Relaxed structures from a DFT study of these cases:
- Cu on Ti's site in Al3Ti (I4/mmm)
- Cu on Al's site in Al3Ti (I4/mmm)

They can include metastable forms and reference structures, such as a clean host or a free molecule. Learned potentials proposed many of the starting structures, and made any amorphous part.

A periodic cell (Al192CuTi63), relaxed in r2SCAN:
256
Lattice="0 0 17.1116 0 15.3065 8.5558 -15.3065 0 8.5558" pbc="T T T"
Cu 0 0 0
Al -1.953 0 2.146
Al 0 1.953 2.146
Al -7.653 0 4.278
Al -3.833 0 4.281
Al 0 0 4.254
Ti -1.905 1.905 4.253
Al -3.823 3.823 4.277
Al 0 3.833 4.281
Al 0 7.653 4.278
Al -9.565 0 6.419
Al -5.74 0 6.416
Al -1.911 0 6.409
Al -7.652 1.914 6.417
Al -3.824 1.91 6.412
Al 0 1.911 6.409
Al -5.738 3.826 6.414
Al -1.91 3.824 6.412
Al -3.826 5.738 6.414
Al 0 5.74 6.416
Al -1.914 7.652 6.417
Al 0 9.565 6.419
Ti -11.459 0 8.556
Ti -7.646 0 8.556
Ti -3.824 0 8.556
Ti 0 0 8.556
Al -13.427 1.879 8.556
Al -9.563 1.915 8.556
Al -5.736 1.913 8.556
Al -1.91 1.91 8.556
Ti -11.484 3.822 8.556
Ti -7.651 3.827 8.556
Ti -3.822 3.822 8.556
Ti 0 3.824 8.556
Al -9.565 5.741 8.556
Al -5.738 5.738 8.556
Al -1.913 5.736 8.556
Ti 0 7.646 8.556
Ti -7.653 7.653 8.556
Ti -3.827 7.651 8.556
Al -5.741 9.565 8.556
Al -1.915 9.563 8.556
Ti -3.822 11.484 8.556
Ti 0 11.459 8.556
Al -1.879 13.427 8.556
Al -13.354 0 10.702
Al -9.565 0 10.693
Al -5.74 0 10.696
Al -1.911 0 10.703
Al -11.475 1.92 10.683
Al -7.652 1.914 10.694
Al -3.824 1.91 10.699
Al 0 1.911 10.703
Al -13.386 3.832 10.683
Al -9.561 3.83 10.693
Al -5.738 3.826 10.697
Al -1.91 3.824 10.699
Al -11.477 5.745 10.693
Al -7.652 5.74 10.694
Al -3.826 5.738 10.697
Al 0 5.74 10.696
Al -9.567 7.654 10.694
Al -5.74 7.652 10.694
Al -1.914 7.652 10.694
Al -7.654 9.567 10.694
Al -3.83 9.561 10.693
Al 0 9.565 10.693
Al -5.745 11.477 10.693
Al -1.92 11.475 10.683
Al -3.832 13.386 10.683
Al 0 13.354 10.702
Al -11.473 0 12.837
Al -7.653 0 12.834
Al -3.833 0 12.831
Ti -13.402 1.905 12.809
Ti -9.563 1.915 12.833
Ti -5.743 1.915 12.834
Al -11.483 3.823 12.832
Al -7.653 3.828 12.834
Al -3.823 3.823 12.835
Al 0 3.833 12.831
Ti -13.392 5.743 12.833
Ti -9.567 5.739 12.833
Ti -5.739 5.739 12.834
Ti -1.915 5.743 12.834
Al -11.478 7.653 12.834
Al -7.653 7.653 12.834
Al -3.828 7.653 12.834
Al 0 7.653 12.834
Ti -13.392 9.563 12.834
Ti -9.567 9.567 12.834
Ti -5.739 9.567 12.833
Ti -1.915 9.563 12.833
Al -7.653 11.478 12.834
Al -3.823 11.483 12.832
Al 0 11.473 12.837
Ti -9.563 13.392 12.834
Ti -5.743 13.392 12.833
Ti -1.905 13.402 12.809
Al 0 0 12.858
Ti -1.905 1.905 12.858
Al -13.396 0 14.965
Al -9.567 0 14.972
Al -5.742 0 14.974
Al -1.953 0 14.965
Al -11.482 1.91 14.968
Al -7.655 1.914 14.973
Al -3.832 1.92 14.984
Al 0 1.953 14.965
Al -13.396 3.824 14.968
Al -9.569 3.826 14.97
Al -5.745 3.83 14.975
Al -1.92 3.832 14.984
Al -11.48 5.738 14.97
Al -7.654 5.74 14.973
Al -3.83 5.745 14.975
Al 0 5.742 14.974
Al -13.393 7.652 14.973
Al -9.567 7.652 14.973
Al -5.74 7.654 14.973
Al -1.914 7.655 14.973
Al -11.477 9.561 14.975
Al -7.652 9.567 14.973
Al -3.826 9.569 14.97
Al 0 9.567 14.972
Al -13.386 11.475 14.984
Al -9.561 11.477 14.975
Al -5.738 11.48 14.97
Al -1.91 11.482 14.968
Al -11.475 13.386 14.984
Al -7.652 13.393 14.973
Al -3.824 13.396 14.968
Al 0 13.396 14.965
Ti -11.482 0 17.112
Ti -7.66 0 17.112
Ti -3.847 0 17.112
Al -13.396 1.91 17.112
Al -9.57 1.913 17.112
Al -5.743 1.915 17.112
Al -1.879 1.879 17.112
Ti -11.484 3.822 17.112
Ti -7.656 3.827 17.112
Ti -3.822 3.822 17.112
Ti 0 3.847 17.112
Al -13.393 5.736 17.112
Al -9.569 5.738 17.112
Al -5.741 5.741 17.112
Al -1.915 5.743 17.112
Ti -11.48 7.651 17.112
Ti -7.653 7.653 17.112
Ti -3.827 7.656 17.112
Ti 0 7.66 17.112
Al -13.391 9.563 17.112
Al -9.565 9.565 17.112
Al -5.738 9.569 17.112
Al -1.913 9.57 17.112
Ti -11.484 11.484 17.112
Ti -7.651 11.48 17.112
Ti -3.822 11.484 17.112
Ti 0 11.482 17.112
Al -13.427 13.427 17.112
Al -9.563 13.391 17.112
Al -5.736 13.393 17.112
Al -1.91 13.396 17.112
Al -5.742 0 19.249
Al -3.832 1.92 19.239
Al -5.745 3.83 19.249
Al -1.92 3.832 19.239
Al -3.83 5.745 19.249
Al 0 5.742 19.249
Al -11.477 9.561 19.249
Al -13.386 11.475 19.239
Al -9.561 11.477 19.249
Al -11.475 13.386 19.239
Al -13.396 0 19.259
Al -9.567 0 19.251
Al -11.482 1.91 19.255
Al -7.655 1.914 19.25
Al -13.396 3.824 19.255
Al -9.569 3.826 19.253
Al -11.48 5.738 19.253
Al -7.654 5.74 19.25
Al -13.393 7.652 19.25
Al -9.567 7.652 19.25
Al -5.74 7.654 19.25
Al -1.914 7.655 19.25
Al -7.652 9.567 19.25
Al -3.826 9.569 19.253
Al 0 9.567 19.251
Al -5.738 11.48 19.253
Al -1.91 11.482 19.255
Al -7.652 13.393 19.25
Al -3.824 13.396 19.255
Al 0 13.396 19.259
Al -11.473 0 21.387
Ti -13.402 1.905 21.414
Ti -9.563 1.915 21.39
Ti -5.743 1.915 21.389
Al -11.483 3.823 21.391
Al -7.653 3.828 21.39
Ti -13.392 5.743 21.39
Ti -9.567 5.739 21.39
Ti -5.739 5.739 21.389
Ti -1.915 5.743 21.389
Al -11.478 7.653 21.39
Al -7.653 7.653 21.39
Al -3.828 7.653 21.39
Ti -13.392 9.563 21.389
Ti -9.567 9.567 21.389
Ti -5.739 9.567 21.39
Ti -1.915 9.563 21.39
Al -11.483 11.483 21.388
Al -7.653 11.478 21.39
Al -3.823 11.483 21.391
Al 0 11.473 21.387
Ti -13.402 13.402 21.365
Ti -9.563 13.392 21.389
Ti -5.743 13.392 21.39
Ti -1.905 13.402 21.414
Al -13.354 0 23.521
Al -11.475 1.92 23.54
Al -13.386 3.832 23.54
Al -9.561 3.83 23.53
Al -11.477 5.745 23.53
Al -7.652 5.74 23.529
Al -13.393 7.655 23.529
Al -9.567 7.654 23.529
Al -5.74 7.652 23.529
Al -11.48 9.569 23.526
Al -7.654 9.567 23.529
Al -3.83 9.561 23.53
Al -13.396 11.482 23.524
Al -9.569 11.48 23.526
Al -5.745 11.477 23.53
Al -1.92 11.475 23.54
Al -11.482 13.396 23.524
Al -7.655 13.393 23.529
Al -3.832 13.386 23.54
Al 0 13.354 23.521
Al -13.391 5.743 25.667
Ti -11.48 7.656 25.667
Al -13.393 9.57 25.667
Al -9.569 9.569 25.667
Ti -11.484 11.484 25.667
Ti -7.656 11.48 25.667
Al -13.396 13.396 25.667
Al -9.57 13.393 25.667
Al -5.743 13.391 25.667
Al -13.393 7.655 27.806
Al -11.48 9.569 27.809
Al -13.396 11.482 27.811
Al -9.569 11.48 27.809
Al -11.482 13.396 27.811
Al -7.655 13.393 27.806
Al -11.483 11.483 29.947
Ti -13.402 13.402 29.97

A periodic cell (Al191CuTi64), relaxed in r2SCAN:
256
Lattice="0 0 17.1116 0 15.3065 8.5558 -15.3065 0 8.5558" pbc="T T T"
Al -0.005 1.911 2.135
Ti -5.737 1.91 4.276
Ti -1.913 1.914 4.277
Al 0 3.826 4.276
Ti -1.913 5.74 4.278
Al 0 7.654 4.28
Al -9.566 0 6.417
Al -5.738 -0.001 6.414
Al -1.913 -0.002 6.412
Al -7.652 1.912 6.417
Al -3.825 1.911 6.414
Al -0.001 1.911 6.414
Al -5.739 3.825 6.417
Al -1.913 3.826 6.417
Al -3.826 5.74 6.417
Al 0 5.74 6.417
Al -1.913 7.653 6.417
Al -0.005 9.569 6.421
Ti -15.287 0.02 8.556
Ti -11.481 0 8.556
Ti -7.653 0 8.556
Ti -3.825 -0.001 8.556
Ti -0.001 -0.001 8.556
Al -13.385 1.921 8.556
Al -9.566 1.913 8.556
Al -5.739 1.912 8.556
Al -1.913 1.912 8.556
Ti -11.477 3.829 8.556
Ti -7.653 3.826 8.556
Ti -3.826 3.826 8.556
Ti 0 3.826 8.556
Al -9.567 5.74 8.556
Al -5.74 5.74 8.556
Al -1.913 5.74 8.556
Ti -7.656 7.651 8.556
Ti -3.826 7.655 8.556
Ti 0 7.655 8.556
Al -5.748 9.559 8.556
Al -1.913 9.575 8.556
Ti -3.847 11.46 8.556
Cu -1.913 13.393 8.556
Al -1.913 11.501 10.647
Al -3.805 13.393 10.647
Al -0.021 13.393 10.647
Al -1.913 15.285 10.647
Al -9.566 0 10.695
Al -5.738 -0.001 10.697
Al -1.913 -0.002 10.699
Al -11.48 1.913 10.696
Al -7.652 1.912 10.695
Al -3.825 1.911 10.697
Al -0.001 1.911 10.697
Al -13.394 3.826 10.696
Al -9.567 3.826 10.696
Al -5.739 3.825 10.695
Al -1.913 3.826 10.695
Al -11.481 5.74 10.696
Al -7.653 5.74 10.696
Al -3.826 5.74 10.695
Al 0 5.74 10.695
Al -9.566 7.654 10.696
Al -5.74 7.653 10.696
Al -1.913 7.653 10.694
Al -7.653 9.567 10.696
Al -3.822 9.569 10.691
Al -0.005 9.569 10.691
Al -5.738 11.485 10.691
Al -11.48 0 12.832
Al -7.653 0 12.836
Ti -13.396 1.91 12.832
Ti -9.567 1.913 12.834
Ti -5.737 1.91 12.835
Ti -1.913 1.914 12.835
Al -11.481 3.826 12.834
Al -7.652 3.826 12.834
Al -3.827 3.826 12.836
Al 0 3.826 12.836
Ti -13.393 5.74 12.834
Ti -9.567 5.74 12.834
Ti -5.74 5.74 12.834
Ti -1.913 5.74 12.834
Al -11.481 7.654 12.834
Al -7.652 7.654 12.834
Al -3.827 7.654 12.832
Al 0 7.654 12.832
Ti -9.567 9.567 12.834
Ti -5.737 9.57 12.832
Ti -1.913 9.566 12.833
Al -11.48 11.48 12.836
Al -7.653 11.48 12.832
Al -3.82 11.486 12.809
Al -0.006 11.486 12.809
Ti -9.567 13.393 12.834
Ti -5.741 13.393 12.833
Ti -1.913 13.393 12.825
Al -3.82 15.3 12.809
Al -0.006 15.3 12.809
Al -13.396 -0.001 14.97
Al -9.567 0 14.973
Al -11.481 1.912 14.972
Al -7.653 1.913 14.971
Al -3.822 1.911 14.977
Al -0.005 1.911 14.977
Al -13.394 3.825 14.972
Al -9.566 3.826 14.972
Al -5.74 3.826 14.971
Al -1.913 3.827 14.973
Al -11.481 5.74 14.972
Al -7.653 5.74 14.972
Al -3.826 5.74 14.973
Al 0 5.74 14.973
Al -13.394 7.653 14.971
Al -9.567 7.654 14.972
Al -5.739 7.654 14.972
Al -1.913 7.654 14.973
Al -11.48 9.567 14.971
Al -7.652 9.568 14.972
Al -3.825 9.569 14.97
Al -0.001 9.569 14.97
Al -13.395 11.485 14.977
Al -9.566 11.48 14.973
Al -5.738 11.481 14.97
Al -1.913 11.481 14.968
Al -11.48 13.393 14.973
Al -7.652 13.393 14.973
Al -3.825 13.393 14.968
Al -0.002 13.393 14.968
Ti -11.48 0 17.112
Ti -7.652 0 17.112
Ti -3.847 0.02 17.112
Al -13.394 1.912 17.112
Al -9.567 1.913 17.112
Al -5.748 1.921 17.112
Al -1.913 1.905 17.112
Ti -11.48 3.826 17.112
Ti -7.656 3.829 17.112
Ti -3.826 3.825 17.112
Ti 0 3.825 17.112
Al -13.393 5.74 17.112
Al -9.567 5.74 17.112
Al -5.74 5.74 17.112
Al -1.913 5.74 17.112
Ti -11.477 7.651 17.112
Ti -7.653 7.654 17.112
Ti -3.826 7.654 17.112
Ti 0 7.654 17.112
Al -13.385 9.559 17.112
Al -9.566 9.567 17.112
Al -5.739 9.568 17.112
Al -1.913 9.568 17.112
Ti -15.287 11.46 17.112
Ti -11.481 11.48 17.112
Ti -7.653 11.48 17.112
Ti -3.825 11.481 17.112
Ti -0.001 11.481 17.112
Al -13.401 13.393 17.112
Al -9.566 13.393 17.112
Al -5.739 13.393 17.112
Al -1.913 13.393 17.112
Al -3.822 1.911 19.246
Al -13.395 11.485 19.246
Al -13.395 15.302 19.246
Al -13.396 -0.001 19.253
Al -9.567 0 19.251
Al -11.481 1.912 19.251
Al -7.653 1.913 19.252
Al -13.394 3.825 19.251
Al -9.566 3.826 19.252
Al -5.74 3.826 19.252
Al -1.913 3.827 19.25
Al -11.481 5.74 19.252
Al -7.653 5.74 19.252
Al -3.826 5.74 19.251
Al 0 5.74 19.251
Al -13.394 7.653 19.252
Al -9.567 7.654 19.252
Al -5.739 7.654 19.251
Al -1.913 7.654 19.251
Al -11.48 9.567 19.252
Al -7.652 9.568 19.251
Al -3.825 9.569 19.253
Al -0.001 9.569 19.253
Al -9.566 11.48 19.251
Al -5.738 11.481 19.253
Al -1.913 11.481 19.255
Al -11.48 13.393 19.25
Al -7.652 13.393 19.251
Al -3.825 13.393 19.255
Al -0.002 13.393 19.255
Al -11.48 0 21.392
Al -7.653 0 21.387
Ti -13.396 1.91 21.391
Ti -9.567 1.913 21.39
Al -11.481 3.826 21.389
Al -7.652 3.826 21.39
Al -3.827 3.826 21.387
Ti -13.393 5.74 21.39
Ti -9.567 5.74 21.39
Ti -5.74 5.74 21.39
Al -11.481 7.654 21.39
Al -7.652 7.654 21.389
Al -3.827 7.654 21.392
Ti -13.396 9.57 21.388
Ti -9.567 9.567 21.39
Ti -5.737 9.57 21.391
Ti -1.913 9.566 21.39
Al -11.48 11.48 21.387
Al -7.653 11.48 21.392
Al -3.82 11.486 21.414
Al -0.006 11.486 21.414
Ti -13.392 13.393 21.389
Ti -9.567 13.393 21.39
Ti -5.741 13.393 21.39
Ti -1.913 13.393 21.398
Al -3.82 15.3 21.414
Al -0.006 15.3 21.414
Al -11.48 1.913 23.527
Al -13.394 3.826 23.527
Al -9.567 3.826 23.527
Al -11.481 5.74 23.527
Al -7.653 5.74 23.527
Al -13.394 7.654 23.528
Al -9.566 7.654 23.527
Al -5.74 7.653 23.527
Al -11.481 9.568 23.528
Al -7.653 9.567 23.527
Al -3.822 9.569 23.533
Al -13.396 11.481 23.526
Al -9.567 11.48 23.528
Al -5.738 11.485 23.533
Al -11.481 13.393 23.528
Al -7.653 13.393 23.529
Al -5.738 15.302 23.533
Al -1.913 11.501 23.576
Al -3.805 13.393 23.576
Al -0.021 13.393 23.576
Al -1.913 15.285 23.576
Al -13.393 5.74 25.667
Ti -11.48 7.654 25.667
Al -13.394 9.568 25.667
Al -9.567 9.567 25.667
Ti -11.48 11.48 25.667
Ti -7.652 11.48 25.667
Al -13.394 13.393 25.667
Al -9.567 13.393 25.667
Al -5.732 13.393 25.667
Al -13.394 7.654 27.807
Al -11.481 9.568 27.807
Al -13.396 11.481 27.809
Al -9.567 11.48 27.806
Al -11.481 13.393 27.806
Al -7.653 13.393 27.806
Al -5.738 15.302 27.802
Ti -13.396 9.57 29.947
Ti -13.392 13.393 29.946
Al -13.395 15.302 32.088

A periodic cell (Al191CuTi64), relaxed in r2SCAN:
256
Lattice="0 0 17.1116 0 15.3065 8.5558 -15.3065 0 8.5558" pbc="T T T"
Al -0.002 1.911 2.138
Al -7.654 0 4.277
Al -3.826 -0.001 4.274
Al -0.001 -0.001 4.274
Ti -5.739 1.913 4.278
Ti -1.913 1.913 4.277
Al -3.827 3.826 4.277
Al 0 3.826 4.277
Ti -1.913 5.739 4.277
Al 0 7.655 4.286
Al -9.567 0 6.417
Al -5.739 -0.001 6.417
Al -1.913 -0.001 6.416
Al -7.653 1.913 6.417
Al -3.826 1.913 6.416
Al -0.001 1.913 6.416
Al -5.74 3.827 6.417
Al -1.913 3.827 6.416
Al -3.827 5.739 6.418
Al 0.001 5.739 6.418
Al -1.913 7.648 6.414
Al -0.052 9.619 6.417
Al -1.913 9.613 8.476
Ti -7.653 0 8.556
Ti -3.826 0 8.555
Ti -0.001 0 8.555
Al -9.567 1.913 8.555
Al -5.74 1.914 8.556
Al -1.913 1.914 8.556
Ti -11.481 3.825 8.556
Ti -7.652 3.828 8.556
Ti -3.827 3.827 8.555
Ti 0 3.827 8.555
Al -9.567 5.74 8.555
Al -5.737 5.744 8.553
Al -1.913 5.742 8.556
Ti -7.652 7.655 8.556
Ti -3.819 7.661 8.554
Ti -0.008 7.661 8.554
Ti -0.008 15.298 8.554
Al -9.565 -0.001 10.696
Al -1.913 0.004 10.692
Al -11.481 1.912 10.694
Al -7.652 1.912 10.695
Al -3.828 1.914 10.694
Al 0.001 1.914 10.694
Al -13.394 3.825 10.694
Al -9.567 3.827 10.695
Al -5.739 3.829 10.694
Al -1.913 3.827 10.694
Al -11.482 5.741 10.695
Al -7.652 5.742 10.694
Al -3.824 5.742 10.694
Al -0.002 5.742 10.694
Al -9.568 7.654 10.696
Al -5.738 7.656 10.694
Al -1.913 7.662 10.686
Al -7.654 9.565 10.695
Al -3.821 9.57 10.688
Al -0.005 9.57 10.688
Al -5.744 11.48 10.697
Al -1.913 11.48 10.685
Al -3.821 13.39 10.688
Al -0.005 13.39 10.688
Al -1.913 15.297 10.686
Al -11.479 0 12.833
Ti -13.394 1.913 12.833
Ti -9.565 1.912 12.834
Ti -5.738 1.912 12.834
Ti -1.913 1.914 12.832
Al -11.48 3.827 12.834
Al -7.653 3.827 12.834
Al -3.827 3.827 12.833
Al 0 3.827 12.833
Ti -13.395 5.741 12.834
Ti -9.568 5.741 12.834
Ti -5.739 5.741 12.833
Ti -1.913 5.74 12.833
Al -11.484 7.656 12.836
Al -7.654 7.653 12.833
Al -3.826 7.655 12.83
Al -0.001 7.655 12.83
Ti -9.567 9.567 12.834
Ti -5.74 9.567 12.834
Ti -1.913 9.566 12.831
Al -11.482 11.48 12.834
Al -7.654 11.48 12.833
Al -3.825 11.48 12.829
Al -0.001 11.48 12.829
Ti -9.567 13.393 12.834
Ti -5.74 13.393 12.834
Ti -1.913 13.393 12.831
Al -13.394 -0.001 14.973
Al -9.566 0 14.973
Al -1.913 0.005 14.97
Al -11.48 1.913 14.973
Al -7.647 1.907 14.973
Al -3.827 1.914 14.974
Al 0.001 1.914 14.974
Al -13.393 3.827 14.972
Al -9.567 3.827 14.973
Al -5.74 3.826 14.972
Al -1.913 3.827 14.972
Al -11.486 5.746 14.973
Al -7.653 5.74 14.973
Al -3.826 5.741 14.972
Al -0.001 5.741 14.972
Al -13.412 7.672 14.973
Al -9.567 7.653 14.973
Al -5.739 7.654 14.973
Al -1.913 7.654 14.972
Al -11.479 9.566 14.971
Al -7.653 9.567 14.973
Al -3.826 9.567 14.973
Al 0 9.567 14.973
Al -13.388 11.48 14.975
Al -9.567 11.48 14.973
Al -5.739 11.48 14.973
Al -1.913 11.48 14.973
Al -11.479 13.394 14.971
Al -7.653 13.392 14.973
Al -3.826 13.393 14.973
Al 0 13.393 14.973
Ti -11.481 0 17.112
Al -13.393 1.914 17.112
Al -9.567 1.913 17.111
Al -5.737 1.909 17.109
Al -1.913 1.911 17.112
Ti -11.481 3.828 17.111
Ti -7.652 3.825 17.111
Ti -3.827 3.826 17.111
Ti 0 3.826 17.111
Al -13.396 5.744 17.109
Al -9.567 5.74 17.111
Al -5.74 5.739 17.112
Al -1.913 5.739 17.112
Ti -11.481 7.655 17.111
Ti -7.653 7.654 17.112
Ti -3.826 7.653 17.111
Ti -0.001 7.653 17.111
Al -13.395 9.566 17.103
Al -9.566 9.566 17.112
Al -5.739 9.568 17.115
Al -1.913 9.568 17.116
Ti -15.283 11.48 17.122
Ti -11.479 11.48 17.113
Ti -7.653 11.48 17.112
Ti -3.827 11.48 17.114
Ti 0 11.48 17.114
Al -13.395 13.394 17.103
Al -9.566 13.393 17.112
Al -5.739 13.392 17.115
Al -1.913 13.392 17.116
Ti -11.481 15.305 17.111
Al -3.824 1.911 19.25
Al -13.394 3.829 19.25
Al -5.739 3.825 19.25
Al -1.913 7.65 19.248
Al -13.395 7.656 19.25
Al -13.395 15.303 19.25
Al -9.568 -0.001 19.251
Al -11.482 1.912 19.251
Al -7.652 1.912 19.25
Al -9.567 3.827 19.251
Al -1.913 3.826 19.25
Al -11.481 5.742 19.25
Al -7.652 5.741 19.251
Al -3.828 5.739 19.25
Al 0.001 5.739 19.25
Al -9.565 7.654 19.251
Al -5.737 7.655 19.251
Al -11.479 9.565 19.251
Al -7.651 9.569 19.251
Al -3.824 9.572 19.258
Al -0.003 9.572 19.258
Al -13.39 11.48 19.253
Al -9.566 11.48 19.251
Al -5.731 11.48 19.26
Al -1.913 11.48 19.26
Al -11.479 13.394 19.251
Al -7.651 13.391 19.251
Al -3.824 13.388 19.258
Al -0.003 13.388 19.258
Al -5.737 15.305 19.251
Ti -13.395 1.912 21.39
Ti -9.568 1.912 21.39
Al -11.48 3.827 21.39
Al -7.653 3.827 21.39
Ti -13.394 5.741 21.389
Ti -9.565 5.741 21.39
Ti -5.738 5.741 21.39
Al -11.479 7.653 21.389
Al -7.649 7.656 21.392
Al -3.827 7.655 21.398
Ti -1.913 9.543 21.379
Ti -13.393 9.567 21.39
Ti -9.566 9.567 21.39
Ti -5.732 9.574 21.391
Al -11.479 11.48 21.389
Al -7.651 11.48 21.389
Ti -13.393 13.393 21.39
Ti -9.566 13.393 21.39
Ti -5.732 13.385 21.391
Ti -1.913 13.417 21.379
Al -7.649 15.303 21.392
Al -3.827 15.305 21.398
Al 0 15.305 21.398
Al -3.781 11.48 21.469
Al -0.046 11.48 21.469
Al -11.486 1.907 23.528
Al -13.393 3.826 23.528
Al -9.567 3.827 23.528
Al -11.48 5.74 23.528
Al -7.647 5.746 23.528
Al -13.394 7.654 23.528
Al -9.566 7.653 23.529
Al -5.721 7.672 23.528
Al -11.48 9.567 23.529
Al -7.654 9.566 23.527
Al -3.774 9.619 23.528
Al -13.394 11.48 23.529
Al -9.566 11.48 23.529
Al -5.745 11.48 23.531
Cu -1.913 11.48 23.528
Al -3.774 13.341 23.528
Al -0.052 13.341 23.528
Al -11.48 13.392 23.529
Al -7.654 13.394 23.527
Al -5.721 15.288 23.528
Al -1.913 13.347 25.588
Al -13.396 1.909 25.665
Al -13.393 5.739 25.668
Ti -11.481 7.654 25.668
Al -13.395 9.568 25.671
Al -9.567 9.566 25.668
Al -5.738 9.566 25.659
Ti -11.48 11.48 25.668
Ti -7.654 11.48 25.669
Ti -3.85 11.48 25.678
Al -13.395 13.392 25.671
Al -9.567 13.393 25.668
Al -5.738 13.394 25.659
Ti -7.652 15.305 25.667
Ti -3.819 15.298 25.666
Al -13.396 7.655 27.807
Al -11.482 9.569 27.807
Al -13.402 11.48 27.815
Al -9.567 11.48 27.807
Al -11.482 13.391 27.807
Al -7.654 13.394 27.807
Al -13.396 15.305 27.807
Al -5.738 15.303 27.805
Ti -13.401 9.574 29.947
Ti -13.401 13.385 29.947
Al -11.484 15.303 29.948
Al -13.412 15.288 32.084
